Relaxed structures: Ba2Pt

In Ba2Pt, every Ba atom was replaced by Ca, Sr, La or Eu. Each began in the structure of Ba2Pt, and the atoms and the lattice relaxed within its symmetry.

Ba2Pt (R-3m), relaxed in vdW-DF3-opt1 (Quantum ESPRESSO):
{"group": "R-3m", "cell": {"a": 4.537, "c": 21.4}, "sites": [["Ba", "6c", 0, 0, 0.2561], ["Pt", "3a", 0, 0, 0]]}

Ca2Pt (Fm-3m), relaxed in r2SCAN (VASP):
{"group": "Fm-3m", "cell": {"a": 6.946}, "sites": [["Ca", "8c", 0.25, 0.25, 0.25], ["Pt", "4a", 0, 0, 0]]}

Sr2Pt (R-3m), relaxed in r2SCAN (VASP):
{"group": "R-3m", "cell": {"a": 4.422, "c": 20.657}, "sites": [["Pt", "3a", 0, 0, 0], ["Sr", "6c", 0, 0, 0.256]]}

La2Pt (R-3m), relaxed in vdW-DF3-opt1 (Quantum ESPRESSO):
{"group": "R-3m", "cell": {"a": 4.41, "c": 16.41}, "sites": [["La", "6c", 0, 0, 0.2454], ["Pt", "3a", 0, 0, 0]]}

La2Pt (R-3m), relaxed in r2SCAN (VASP) (doubtful: it relaxed to a cell whose proportions differ from the given one's by over 8%):
{"group": "R-3m", "cell": {"a": 4.344, "c": 18.54}, "sites": [["La", "6c", 0, 0, 0.2508], ["Pt", "3a", 0, 0, 0]]}

Eu2Pt (started in Fm-3m), spin-polarized, relaxed in r2SCAN (VASP):
{"group": "R-3m", "cell": {"a": 5.013, "c": 12.303}, "sites": [["Eu", "6c", 0, 0, 0.2499], ["Pt", "3a", 0, 0, 0]]}

Ca2Pt (R-3m), held on the lattice of Ba2Pt, relaxed in PBEsol (VASP):
{"group": "R-3m", "cell": {"a": 4.512, "c": 21.686}, "sites": [["Ca", "6c", 0, 0, 0.2726], ["Pt", "3a", 0, 0, 0]]}

Ca2Pt (R-3m), held on the lattice of Ba2Pt, relaxed in r2SCAN (VASP):
{"group": "R-3m", "cell": {"a": 4.587, "c": 22.619}, "sites": [["Ca", "6c", 0, 0, 0.2754], ["Pt", "3a", 0, 0, 0]]}
